Relaxed structures: I41/amd Sn(110) on I4/mmm WSi2(101)

2 cells of Sn(110) on 2 of WSi2(101), with [1-1-1] along [11-1]; the film is strained by +2.4% and +0.3% in the plane and −0.9% along its normal. The learned potential PET-MAD placed the film on the substrate, for up to three pairs of terminations. DFT then relaxed up to 6 Å on each side of the interface, with the rest of the substrate held and the rest of the film rigid, and the same atoms of each slab alone.

The interface (Si16Sn12W8), relaxed in r2SCAN+rVV10:
36
Lattice="-1.6018 4.2138 0 -4.8054 -4.2138 0 0 0 35.84" pbc="T T F"
Si -3.2 -1.161 6.616
Si -1.598 3.053 6.616
W -4.803 0.613 7.56
W -1.599 0.613 7.56
Si -4.803 -1.814 8.457
Si -3.201 2.4 8.457
Si -3.202 -0.004 9.448
Si -1.6 4.21 9.448
W -3.203 -2.421 10.479
W -1.602 1.793 10.479
Si -4.805 -0.623 11.439
Si -1.601 -0.623 11.439
Si -4.81 -3.025 12.431
Si -3.21 1.187 12.43
W -3.214 -1.222 13.416
W -1.605 2.99 13.41
Si -4.826 0.572 14.421
Si -1.598 0.577 14.423
Si -3.196 2.373 15.367
Si -4.825 -1.826 15.452
W -3.183 -0.064 16.322
W -1.638 4.166 16.336
Si -3.171 -2.559 17.21
Si -1.677 1.759 17.296
Sn -2.205 -0.639 18.986
Sn -4.716 -2.921 19.35
Sn -3.129 1.4 21.136
Sn -5.542 -0.797 21.288
Sn -3.489 -1.794 23.22
Sn -1.185 0.297 23.245
Sn -4.417 0.277 25.275
Sn -2.015 2.384 25.275
Sn -4.828 -2.892 27.373
Sn -2.425 -0.785 27.373
Sn -5.593 -0.773 29.321
Sn -3.19 1.334 29.321

The strained slab of I41/amd Sn(110) alone (Sn12), relaxed in r2SCAN+rVV10:
12
Lattice="-1.6018 4.2138 0 -4.8054 -4.2138 0 0 0 24" pbc="T T F"
Sn -5.118 -3.228 6.884
Sn -2.715 -1.12 6.881
Sn -5.252 -0.828 8.756
Sn -2.852 1.279 8.755
Sn -3.588 -2.101 10.985
Sn -1.185 0.005 10.984
Sn -4.004 0.161 13.006
Sn -1.601 2.268 13.006
Sn -4.414 -3.008 15.104
Sn -2.012 -0.901 15.104
Sn -5.179 -0.889 17.053
Sn -2.777 1.218 17.053
